Relaxed surfaces of PrRe2SiC (Cmcm)

Miller indices refer to the conventional cell with roughly a = 4.0 Å, b = 11.1 Å, c = 7.3 Å. A slab's termination, or an adsorbate's site, needn't be the most stable one. Unless it was free, the lattice is the bulk crystal's, which may come from another functional.

A (112) slab (8 C, 8 Pr, 16 Re and 8 Si atoms), relaxed in r2SCAN:
40
Lattice="5.8164 0 0 2.82 10.5496 0 0 0 25.0397" pbc="T T F"
Si 4.138 8.225 7.858
Re 5.393 10.374 8.042
Pr 4.639 2.482 8.402
C 5.854 5.026 8.565
Re 4.085 5.864 8.637
Pr 6.969 7.567 8.589
C 7.216 10.271 8.595
Re 1.901 4.367 8.934
Si 1.688 1.865 8.986
Re 3.219 10.2 9.35
Re 4.072 7.785 10.35
Si 2.697 5.758 10.744
Re 2.624 3.138 11.041
C 4.446 2.354 11.136
Pr 6.088 10.423 11.066
C 5.814 7.681 11.183
Re 0.437 1.575 11.322
Pr 5.567 4.878 11.353
Si 3.112 9.609 11.775
Re 7.54 7.578 12.001
Re 2.683 4.942 13.039
Si 1.295 2.911 13.265
Re 1.15 0.395 13.718
Pr 4.656 7.642 13.686
C 4.409 4.839 13.856
C 5.777 10.166 13.903
Pr 4.134 2.097 13.973
Re 7.599 9.382 13.998
Si 7.526 6.762 14.295
Re 6.151 4.735 14.689
Re 1.187 2.321 15.69
Si 5.715 0.105 16.054
Re 2.506 8.153 16.106
C 3.006 2.249 16.444
Re 6.138 6.656 16.403
Pr 3.254 4.953 16.45
C 4.368 7.494 16.475
Pr 5.584 10.038 16.638
Re 4.83 2.146 16.998
Si 6.085 4.295 17.182

A (110) slab (6 C, 6 Pr, 12 Re and 6 Si atoms), relaxed in r2SCAN:
30
Lattice="5.8164 0 0 0 7.3237 0 0 0 26.6202" pbc="T T F"
Pr 5.435 1.831 7.953
Si 1.836 5.493 8.526
Re 2.637 0.518 8.955
Re 2.637 3.144 8.955
C 4.415 0.008 9.514
C 4.415 3.653 9.514
Re 0.401 4.144 10.128
Re 0.401 6.842 10.128
Si 1.287 1.831 10.56
Pr 3.296 5.493 11.247
Pr 4.127 1.831 11.592
Si 0.278 5.493 12.297
Re 1.213 0.45 12.638
Re 1.213 3.212 12.638
C 2.996 0 13.31
C 2.996 3.662 13.31
Re 4.78 4.112 13.982
Re 4.78 6.874 13.982
Si 5.715 1.831 14.323
Pr 1.866 5.493 15.029
Pr 2.696 1.831 15.373
Si 4.706 5.493 16.061
Re 5.591 0.482 16.492
Re 5.591 3.18 16.492
C 1.578 3.67 17.106
C 1.578 7.315 17.106
Re 3.356 4.18 17.665
Re 3.356 6.806 17.665
Si 4.157 1.831 18.094
Pr 0.557 5.493 18.667

A (001) slab (8 C, 8 Pr, 16 Re and 8 Si atoms), relaxed in r2SCAN with the first 16 atoms held:
40
Lattice="4.05 0 0 0 10.9051 0 0 0 30.2074" pbc="T T F"
Re 0 1.906 12.82
Re 2.025 7.359 12.82
C 0 0 13.273
C 2.025 5.453 13.273
Re 2.025 3.546 13.725
Re 0 8.999 13.725
Pr 2.025 0.473 15.104
Si 0 2.903 15.104
Pr 0 5.926 15.104
Si 2.025 8.355 15.104
Re 2.025 3.546 16.482
Re 0 8.999 16.482
C 0 0 16.935
C 2.025 5.453 16.935
Re 0 1.906 17.387
Re 2.025 7.359 17.387
Pr 0 6.06 7.864
Si 0 3.084 8.066
Re 2.025 3.653 9.175
Re 0 8.888 9.356
C 2.025 5.565 9.46
C 0 10.823 9.669
Re 2.025 7.497 9.959
Re 0 1.763 10.125
Si 2.025 2.57 11.36
Pr 0 5.016 11.415
Pr 2.025 10.44 11.435
Si 0 7.99 11.543
Si 2.025 2.537 18.664
Pr 0 4.987 18.772
Si 0 8.022 18.848
Pr 2.025 10.469 18.793
Re 2.025 7.216 20.082
Re 0 2.044 20.248
C 2.025 5.371 20.539
C 0 0.113 20.748
Re 2.025 3.436 20.852
Re 0 9.105 21.032
Si 2.025 8.537 22.142
Pr 2.025 0.607 22.344

A (111) slab (8 C, 8 Pr, 16 Re and 8 Si atoms), relaxed in r2SCAN with the first 14 atoms held:
40
Lattice="5.8164 0 0 1.41 8.2493 0 0 0 28.851" pbc="T T F"
Re 6.194 4.048 12.228
Pr 3.258 2.331 12.543
Re 2.619 7.909 12.735
Si 6.092 1.847 13.478
C 4.406 8.006 13.532
Si 1.311 5.915 13.587
Re 6.194 8.102 14.33
Pr 4.145 5.431 14.521
Re 1.209 3.714 14.837
C 2.996 3.007 15.218
Re 4.784 2.3 15.599
Pr 1.848 0.584 15.914
Re 1.209 6.162 16.105
Si 4.682 0.1 16.848
Pr 5.405 0.418 7.891
C 5.726 6.388 8.436
Re 3.943 7.182 8.351
Re 1.747 5.875 9.054
Pr 4.549 4.041 9.191
Re 2.645 1.24 9.42
Si 1.629 3.494 9.835
C 4.413 1.495 10.12
Si 2.613 7.725 10.333
Re 0.339 1.67 10.938
Pr 5.49 7.165 11.179
Re 2.549 5.398 11.457
C 4.377 4.715 11.816
Si 5.728 4.14 16.93
C 3.013 6.245 16.896
Re 4.808 6.304 17.654
Pr 2.73 3.656 17.892
Re 5.64 1.977 18.246
C 1.595 1.229 18.6
Re 3.341 0.5 18.941
Pr 1.874 7.132 19.291
Re 5.657 4.332 19.441
C 1.654 4.605 20.135
Si 4.658 6.609 20.162
Si 4.231 2.338 20.275
Re 3.435 4.562 20.781
